Relaxed structures from a DFT study of Si substituting for Al at the coincidence interface of RuAl(110) with Ti-terminated TiN(111)

They can include metastable forms and reference structures, such as a clean host or a free molecule. Learned potentials proposed many of the starting structures, and made any amorphous part.

A slab (Al77N63Ru78SiTi84, net moment 15.4 μB), relaxed in r2SCAN with the first 68 atoms held:
303
Lattice="-2.9827 8.4365 0 -17.8964 -4.2182 0 0 0 33.09" pbc="T T F"
N -14.542 -3.151 12.512
N -12.57 -0.913 12.497
N -15.535 -0.338 12.491
N -18.515 0.248 12.505
N -10.617 1.309 12.548
N -13.598 1.882 12.526
N -16.556 2.457 12.535
N -11.647 4.104 12.512
N -14.607 4.693 12.485
N -3.623 5.074 12.537
N -17.485 -2.55 12.551
N -9.612 -1.518 12.564
N -4.587 0.071 12.612
N -7.617 0.705 12.587
N -2.596 2.283 12.603
N -5.631 2.909 12.602
N -19.497 3.048 12.554
N -8.658 3.514 12.564
N -6.622 5.694 12.595
N -9.627 6.313 12.62
N -4.571 7.875 12.579
Ti -11.995 2.434 13.645
Ti -12.896 -2.577 13.671
Ti -15.791 -1.997 13.681
Ti -18.78 -1.41 13.663
Ti -7.98 -0.923 13.706
Ti -10.929 -0.317 13.71
Ti -13.887 0.222 13.735
Ti -16.855 0.752 13.744
Ti -19.837 1.321 13.712
Ti -8.972 1.828 13.741
Ti -14.958 3.036 13.662
Ti -3.946 3.429 13.73
Ti -17.883 3.623 13.701
Ti -20.792 4.231 13.72
Ti -12.997 5.222 13.688
Ti -4.922 6.165 13.694
Ti -7.95 6.827 13.738
Ti -2.849 0.608 13.771
Ti -5.904 1.201 13.764
Ti -7.011 4.033 13.758
Ti -10.038 4.619 13.76
Ru -15.47 -3.628 15.797
Ru -12.335 0.42 15.821
Ru -9.36 0.365 15.821
Ru -15.378 0.53 15.838
Ru -18.414 0.641 15.845
Ru -15.34 4.634 15.788
Ru -6.486 0.363 15.936
Ru -0.652 0.641 15.897
Ru -12.19 4.625 15.875
Ru -6.302 4.822 15.922
Ru -3.452 4.836 15.864
Al -13.932 -1.593 16.047
Ru -3.638 0.549 16
Ru -9.165 4.659 15.965
Al -10.859 -1.746 16.077
Al -17.003 -1.483 16.068
Al -13.752 2.548 16.07
Al -10.732 2.527 16.069
Al -7.798 2.546 16.138
Al -16.845 2.63 16.089
Al -2.088 2.718 16.123
Al -19.919 2.755 16.115
Al -7.808 -1.767 16.24
Al -4.996 2.647 16.172
Al -4.99 6.977 16.248
Al -7.888 6.814 16.363
Ti -17.89 -4.203 6.531
Ti -12.9 -2.585 6.5
Ti -15.892 -1.993 6.508
Ti -18.882 -1.392 6.531
Ti -7.923 -0.965 6.541
Ti -10.908 -0.364 6.515
Ti -13.898 0.226 6.502
Ti -16.889 0.818 6.508
Ti -19.877 1.419 6.528
Ti -8.919 1.845 6.538
Ti -11.901 2.445 6.516
Ti -14.89 3.04 6.504
Ti -17.882 3.633 6.511
Ti -9.914 4.658 6.541
Ti -12.895 5.257 6.517
Ti -4.961 6.248 6.55
Ti -2.974 0.623 6.551
Ti -5.945 1.236 6.554
Ti -3.969 3.437 6.551
Ti -6.941 4.049 6.556
Ti -7.932 6.863 6.556
N -16.224 -3.674 7.629
N -11.242 -2.048 7.623
N -14.23 -1.455 7.616
N -17.218 -0.861 7.63
N -9.254 0.165 7.648
N -12.239 0.762 7.623
N -15.228 1.354 7.615
N -18.214 1.952 7.63
N -10.25 2.979 7.647
N -13.235 3.574 7.622
N -16.222 4.166 7.615
N -11.243 5.792 7.648
N -6.276 -0.438 7.674
N -1.311 1.149 7.657
N -4.291 1.76 7.676
N -7.271 2.373 7.672
N -2.307 3.96 7.654
N -5.289 4.572 7.675
N -8.266 5.185 7.672
N -3.3 6.775 7.656
N -6.281 7.387 7.677
Ti -14.565 -3.139 8.823
Ti -17.542 -2.546 8.846
Ti -9.59 -1.515 8.845
Ti -12.573 -0.921 8.824
Ti -15.56 -0.326 8.828
Ti -18.543 0.272 8.846
Ti -10.586 1.294 8.848
Ti -13.571 1.888 8.825
Ti -16.553 2.481 8.828
Ti -19.532 3.083 8.848
Ti -14.569 4.705 8.827
Ti -4.623 0.086 8.899
Ti -7.605 0.695 8.877
Ti -2.628 2.278 8.875
Ti -5.613 2.891 8.889
Ti -8.599 3.507 8.881
Ti -11.586 4.111 8.85
Ti -3.628 5.094 8.871
Ti -6.613 5.707 8.886
Ti -9.594 6.317 8.874
Ti -4.621 7.908 8.875
N -12.906 -2.599 10.072
N -15.878 -2.01 10.081
N -18.864 -1.41 10.103
N -7.937 -0.978 10.125
N -10.921 -0.377 10.089
N -13.901 0.212 10.071
N -2.961 0.61 10.137
N -16.877 0.803 10.078
N -5.95 1.226 10.148
N -19.859 1.403 10.101
N -8.936 1.835 10.119
N -11.922 2.431 10.083
N -14.906 3.019 10.069
N -3.962 3.416 10.127
N -17.876 3.614 10.081
N -6.954 4.036 10.137
N -20.852 4.217 10.106
N -9.935 4.65 10.119
N -12.913 5.249 10.086
N -4.951 6.236 10.129
N -7.938 6.85 10.146
Ti -16.206 -3.687 11.35
Ti -11.242 -2.051 11.326
Ti -14.215 -1.462 11.312
Ti -17.205 -0.879 11.325
Ti -12.261 0.762 11.333
Ti -15.223 1.345 11.342
Ti -10.28 2.971 11.347
Ti -13.266 3.564 11.31
Ti -16.227 4.158 11.315
Ti -6.28 -0.448 11.389
Ti -9.279 0.17 11.362
Ti -1.287 1.131 11.378
Ti -4.27 1.754 11.418
Ti -18.197 1.917 11.35
Ti -7.277 2.36 11.392
Ti -2.309 3.938 11.36
Ti -5.303 4.562 11.386
Ti -8.296 5.195 11.406
Ti -11.267 5.785 11.373
Ti -3.272 6.752 11.365
Ti -6.266 7.378 11.399
Al -16.867 4.732 18.047
Al -16.9 -3.651 18.087
Ru -15.395 -1.577 18.088
Ru -12.378 -1.64 18.081
Ru -18.389 -1.536 18.134
Al -10.865 0.449 18.072
Al -16.878 0.545 18.073
Al -13.86 0.484 18.059
Ru -15.347 2.604 18.097
Ru -12.338 2.561 18.107
Ru -9.369 2.569 18.145
Ru -18.371 2.663 18.112
Al -13.843 4.673 18.062
Al -10.843 4.656 18.149
Al -1.974 4.785 18.1
Ru -9.385 -1.673 18.152
Al -7.919 0.465 18.152
Al -4.97 0.513 18.221
Al -1.991 0.569 18.168
Ru -6.415 2.605 18.186
Ru -3.459 2.654 18.174
Al -7.854 4.699 18.208
Al -4.911 4.752 18.166
Ru -3.455 6.902 18.184
Ru -9.395 6.784 18.278
Ru -6.41 6.863 18.28
Al -16.865 -1.581 20.23
Al -13.876 -1.605 20.206
Al -10.899 -1.627 20.235
Ru -18.356 0.532 20.219
Ru -15.365 0.51 20.198
Ru -12.378 0.486 20.202
Ru -9.408 0.479 20.241
Ru -0.456 0.541 20.244
Al -16.858 2.625 20.217
Al -13.864 2.599 20.218
Ru -18.352 4.744 20.2
Ru -15.365 4.713 20.192
Ru -12.383 4.693 20.228
Al -7.925 -1.627 20.321
Ru -6.437 0.49 20.286
Ru -3.439 0.522 20.289
Al -19.837 2.643 20.262
Al -10.881 2.592 20.251
Al -7.91 2.599 20.29
Al -4.929 2.622 20.299
Al -1.954 2.64 20.273
Ru -9.395 4.703 20.277
Ru -6.401 4.73 20.289
Ru -3.431 4.749 20.259
Al -4.917 6.854 20.34
Al -7.906 6.831 20.365
Al -16.854 -3.698 22.337
Ru -15.364 -1.597 22.337
Ru -12.387 -1.61 22.343
Al -16.856 0.513 22.32
Al -13.874 0.503 22.314
Al -10.897 0.495 22.34
Ru -15.366 2.613 22.335
Ru -12.383 2.604 22.349
Al -16.857 4.726 22.314
Al -13.879 4.713 22.325
Ru -18.348 -1.589 22.362
Ru -9.414 -1.617 22.374
Al -7.92 0.493 22.376
Al -4.932 0.532 22.36
Al -1.942 0.516 22.372
Ru -18.345 2.625 22.355
Ru -9.403 2.606 22.386
Ru -6.42 2.614 22.41
Ru -3.436 2.624 22.398
Al -10.896 4.715 22.358
Al -7.908 4.696 22.358
Al -4.921 4.736 22.385
Al -1.94 4.737 22.354
Ru -3.425 6.848 22.39
Ru -9.379 6.826 22.456
Ru -6.443 6.839 22.464
Al -13.876 -1.603 24.444
Ru -18.342 0.509 24.441
Ru -15.364 0.507 24.426
Ru -12.389 0.505 24.432
Al -16.853 2.617 24.448
Al -13.88 2.611 24.444
Ru -18.345 4.728 24.432
Ru -15.368 4.723 24.427
Ru -12.389 4.71 24.447
Al -16.849 -1.597 24.452
Al -10.898 -1.606 24.469
Al -7.968 -1.607 24.488
Ru -9.407 0.511 24.459
Ru -6.395 0.464 24.472
Ru -3.463 0.471 24.469
Ru -0.448 0.522 24.457
Al -19.835 2.619 24.481
Al -10.894 2.62 24.465
Al -7.908 2.612 24.498
Al -4.934 2.618 24.503
Al -1.944 2.611 24.476
Ru -3.432 4.719 24.469
Ru -9.378 4.759 24.463
Ru -6.446 4.766 24.474
Si -7.913 6.833 24.483
Al -4.872 6.838 24.5
Al -16.844 -3.713 26.535
Ru -15.361 -1.601 26.546
Ru -12.398 -1.607 26.549
Al -16.85 0.504 26.524
Al -13.877 0.509 26.52
Al -10.914 0.496 26.532
Al -1.949 0.492 26.545
Ru -15.366 2.615 26.544
Ru -12.39 2.617 26.548
Al -16.855 4.725 26.519
Al -13.885 4.726 26.528
Al -10.891 4.74 26.537
Al -1.922 4.736 26.54
Ru -9.347 6.836 26.503
Ru -6.48 6.832 26.508
Ru -18.341 -1.604 26.555
Ru -9.415 -1.606 26.578
Al -7.912 0.497 26.55
Al -4.919 0.559 26.578
Ru -18.33 2.62 26.555
Ru -9.427 2.604 26.569
Ru -6.422 2.616 26.586
Ru -3.414 2.628 26.575
Al -7.926 4.673 26.576
Al -4.932 4.735 26.556
Ru -3.424 6.838 26.588

A slab (Al77N63Ru78SiTi84, net moment 17.3 μB), relaxed in r2SCAN with the first 68 atoms held:
303
Lattice="-2.9827 8.4365 0 -17.8964 -4.2182 0 0 0 33.09" pbc="T T F"
N -14.542 -3.151 12.512
N -12.57 -0.913 12.497
N -15.535 -0.338 12.491
N -18.515 0.248 12.505
N -10.617 1.309 12.548
N -13.598 1.882 12.526
N -16.556 2.457 12.535
N -11.647 4.104 12.512
N -14.607 4.693 12.485
N -3.623 5.074 12.537
N -17.485 -2.55 12.551
N -9.612 -1.518 12.564
N -4.587 0.071 12.612
N -7.617 0.705 12.587
N -2.596 2.283 12.603
N -5.631 2.909 12.602
N -19.497 3.048 12.554
N -8.658 3.514 12.564
N -6.622 5.694 12.595
N -9.627 6.313 12.62
N -4.571 7.875 12.579
Ti -11.995 2.434 13.645
Ti -12.896 -2.577 13.671
Ti -15.791 -1.997 13.681
Ti -18.78 -1.41 13.663
Ti -7.98 -0.923 13.706
Ti -10.929 -0.317 13.71
Ti -13.887 0.222 13.735
Ti -16.855 0.752 13.744
Ti -19.837 1.321 13.712
Ti -8.972 1.828 13.741
Ti -14.958 3.036 13.662
Ti -3.946 3.429 13.73
Ti -17.883 3.623 13.701
Ti -20.792 4.231 13.72
Ti -12.997 5.222 13.688
Ti -4.922 6.165 13.694
Ti -7.95 6.827 13.738
Ti -2.849 0.608 13.771
Ti -5.904 1.201 13.764
Ti -7.011 4.033 13.758
Ti -10.038 4.619 13.76
Ru -15.47 -3.628 15.797
Ru -12.335 0.42 15.821
Ru -9.36 0.365 15.821
Ru -15.378 0.53 15.838
Ru -18.414 0.641 15.845
Ru -15.34 4.634 15.788
Ru -6.486 0.363 15.936
Ru -0.652 0.641 15.897
Ru -12.19 4.625 15.875
Ru -6.302 4.822 15.922
Ru -3.452 4.836 15.864
Al -13.932 -1.593 16.047
Ru -3.638 0.549 16
Ru -9.165 4.659 15.965
Al -10.859 -1.746 16.077
Al -17.003 -1.483 16.068
Al -13.752 2.548 16.07
Al -10.732 2.527 16.069
Al -7.798 2.546 16.138
Al -16.845 2.63 16.089
Al -2.088 2.718 16.123
Al -19.919 2.755 16.115
Al -7.808 -1.767 16.24
Al -4.996 2.647 16.172
Al -4.99 6.977 16.248
Al -7.888 6.814 16.363
Si -15.549 -0.259 4.631
Ti -17.888 -4.201 6.533
Ti -12.906 -2.582 6.489
Ti -15.888 -1.966 6.48
Ti -18.871 -1.39 6.523
Ti -7.918 -0.966 6.539
Ti -10.91 -0.361 6.518
Ti -13.923 0.223 6.488
Ti -2.976 0.629 6.548
Ti -16.866 0.805 6.494
Ti -19.875 1.419 6.532
Ti -8.916 1.845 6.539
Ti -11.9 2.439 6.518
Ti -14.892 3.021 6.487
Ti -17.886 3.63 6.516
Ti -9.911 4.661 6.541
Ti -12.908 5.252 6.516
Ti -4.966 6.246 6.547
Ti -5.946 1.236 6.555
Ti -3.965 3.431 6.55
Ti -6.94 4.05 6.557
Ti -7.932 6.861 6.559
N -16.227 -3.686 7.626
N -11.246 -2.049 7.62
N -14.227 -1.458 7.62
N -17.219 -0.861 7.635
N -9.253 0.164 7.648
N -12.223 0.765 7.626
N -15.226 1.356 7.631
N -18.227 1.961 7.632
N -10.25 2.98 7.646
N -13.241 3.572 7.616
N -16.217 4.165 7.604
N -11.248 5.79 7.642
N -6.274 -0.438 7.675
N -1.311 1.153 7.652
N -4.291 1.76 7.678
N -7.27 2.374 7.673
N -2.304 3.958 7.651
N -5.287 4.57 7.674
N -8.265 5.185 7.675
N -3.301 6.774 7.656
N -6.281 7.39 7.676
Ti -14.572 -3.143 8.822
Ti -17.539 -2.551 8.849
Ti -9.588 -1.517 8.844
Ti -12.566 -0.917 8.827
Ti -15.559 -0.329 8.831
Ti -10.583 1.296 8.848
Ti -13.561 1.887 8.829
Ti -16.56 2.483 8.83
Ti -19.534 3.084 8.849
Ti -11.584 4.112 8.849
Ti -14.572 4.703 8.82
Ti -4.623 0.086 8.9
Ti -18.546 0.279 8.85
Ti -7.603 0.694 8.878
Ti -2.626 2.279 8.872
Ti -5.613 2.892 8.89
Ti -8.597 3.508 8.882
Ti -3.63 5.093 8.871
Ti -6.612 5.707 8.886
Ti -9.598 6.316 8.874
Ti -4.624 7.908 8.874
N -12.909 -2.598 10.067
N -15.878 -2.013 10.083
N -18.86 -1.409 10.099
N -7.938 -0.978 10.124
N -10.92 -0.378 10.089
N -13.898 0.212 10.073
N -2.961 0.61 10.136
N -16.879 0.805 10.08
N -5.949 1.226 10.148
N -19.86 1.401 10.102
N -8.934 1.836 10.12
N -11.921 2.432 10.083
N -14.907 3.017 10.065
N -3.962 3.417 10.126
N -17.876 3.614 10.082
N -6.954 4.036 10.138
N -20.853 4.218 10.107
N -9.936 4.65 10.119
N -12.915 5.249 10.084
N -4.95 6.237 10.128
N -7.938 6.85 10.145
Ti -11.243 -2.051 11.325
Ti -14.215 -1.461 11.31
Ti -17.205 -0.879 11.322
Ti -12.261 0.762 11.335
Ti -15.223 1.345 11.34
Ti -10.28 2.971 11.346
Ti -13.267 3.565 11.309
Ti -16.225 4.159 11.313
Ti -16.206 -3.686 11.35
Ti -6.28 -0.449 11.389
Ti -9.279 0.169 11.36
Ti -1.287 1.132 11.377
Ti -4.27 1.754 11.417
Ti -18.197 1.917 11.352
Ti -7.278 2.36 11.392
Ti -2.309 3.937 11.359
Ti -5.304 4.562 11.387
Ti -8.296 5.195 11.406
Ti -11.267 5.785 11.374
Ti -3.272 6.752 11.364
Ti -6.266 7.378 11.4
Al -16.899 -3.651 18.088
Ru -9.384 -1.672 18.149
Ru -15.395 -1.576 18.084
Ru -12.378 -1.64 18.076
Ru -18.391 -1.536 18.132
Al -10.868 0.449 18.076
Al -16.877 0.545 18.078
Al -13.86 0.484 18.069
Ru -15.347 2.603 18.092
Ru -12.337 2.56 18.102
Ru -9.367 2.567 18.142
Ru -18.373 2.662 18.11
Al -16.867 4.732 18.051
Al -13.843 4.673 18.066
Al -1.972 4.784 18.104
Al -7.919 0.464 18.159
Al -4.97 0.513 18.223
Al -1.993 0.568 18.17
Ru -6.415 2.605 18.187
Ru -3.46 2.655 18.175
Al -10.841 4.656 18.152
Al -7.853 4.699 18.209
Al -4.912 4.753 18.169
Ru -3.455 6.901 18.184
Ru -9.394 6.784 18.279
Ru -6.41 6.863 18.282
Al -16.872 -1.58 20.218
Al -13.877 -1.604 20.2
Al -10.891 -1.631 20.222
Ru -18.354 0.532 20.228
Ru -15.369 0.51 20.211
Ru -12.374 0.485 20.214
Ru -0.459 0.54 20.246
Al -16.864 2.628 20.203
Al -13.864 2.597 20.212
Al -10.875 2.59 20.239
Ru -18.356 4.748 20.2
Ru -15.366 4.713 20.191
Ru -12.379 4.688 20.227
Al -7.93 -1.629 20.316
Ru -9.412 0.479 20.25
Ru -6.434 0.493 20.293
Ru -3.441 0.527 20.295
Al -19.838 2.645 20.264
Al -7.909 2.597 20.289
Al -4.928 2.623 20.303
Al -1.955 2.642 20.272
Ru -9.389 4.7 20.282
Ru -6.404 4.725 20.294
Ru -3.429 4.749 20.263
Al -4.912 6.854 20.338
Al -7.904 6.831 20.364
Al -16.853 -3.698 22.34
Ru -15.384 -1.583 22.317
Ru -12.368 -1.6 22.319
Al -13.875 0.502 22.337
Ru -15.386 2.601 22.313
Ru -12.365 2.588 22.331
Al -16.86 4.731 22.304
Al -13.877 4.707 22.315
Ru -18.349 -1.589 22.358
Ru -9.416 -1.618 22.377
Al -16.846 0.513 22.362
Al -10.909 0.494 22.384
Al -7.928 0.493 22.383
Al -4.931 0.505 22.393
Al -1.937 0.519 22.377
Ru -18.345 2.625 22.35
Ru -9.4 2.605 22.378
Ru -6.42 2.613 22.411
Ru -3.434 2.623 22.402
Al -10.9 4.711 22.362
Al -7.908 4.72 22.392
Al -4.916 4.732 22.387
Al -1.934 4.737 22.362
Ru -9.409 6.824 22.421
Ru -6.411 6.839 22.434
Ru -3.423 6.848 22.401
Al -13.868 -1.645 24.294
Al -13.889 2.655 24.295
Al -16.876 -1.607 24.436
Al -16.874 2.617 24.434
Ru -18.34 4.738 24.442
Ru -15.37 4.721 24.428
Al -10.884 -1.607 24.451
Al -7.935 -1.605 24.497
Ru -18.33 0.507 24.457
Ru -9.423 0.504 24.474
Ru -6.429 0.506 24.476
Ru -3.432 0.511 24.481
Ru -0.441 0.507 24.466
Al -19.817 2.617 24.481
Al -10.874 2.619 24.453
Al -7.922 2.615 24.506
Al -4.925 2.616 24.513
Al -1.929 2.617 24.491
Ru -12.396 4.707 24.457
Ru -9.41 4.726 24.479
Ru -6.415 4.724 24.485
Ru -3.423 4.727 24.468
Al -7.915 6.836 24.526
Al -4.912 6.833 24.521
Ru -15.314 0.498 24.611
Ru -12.442 0.514 24.623
Ru -15.215 -1.506 26.424
Ru -12.544 -1.494 26.435
Ru -15.216 2.503 26.428
Ru -12.545 2.512 26.43
Al -16.792 -3.662 26.535
Al -16.808 4.626 26.495
Al -10.959 4.674 26.546
Al -1.94 4.712 26.541
Al -13.934 4.822 26.501
Ru -18.328 -1.613 26.573
Ru -9.413 -1.602 26.584
Al -16.932 0.499 26.613
Al -10.822 0.511 26.627
Al -7.911 0.519 26.552
Al -4.948 0.49 26.56
Al -1.931 0.495 26.561
Ru -18.339 2.612 26.57
Ru -9.421 2.627 26.588
Ru -6.418 2.629 26.595
Ru -3.427 2.601 26.588
Al -7.914 4.735 26.568
Al -4.897 4.741 26.56
Ru -9.445 6.808 26.591
Ru -6.414 6.834 26.601
Ru -3.386 6.86 26.584
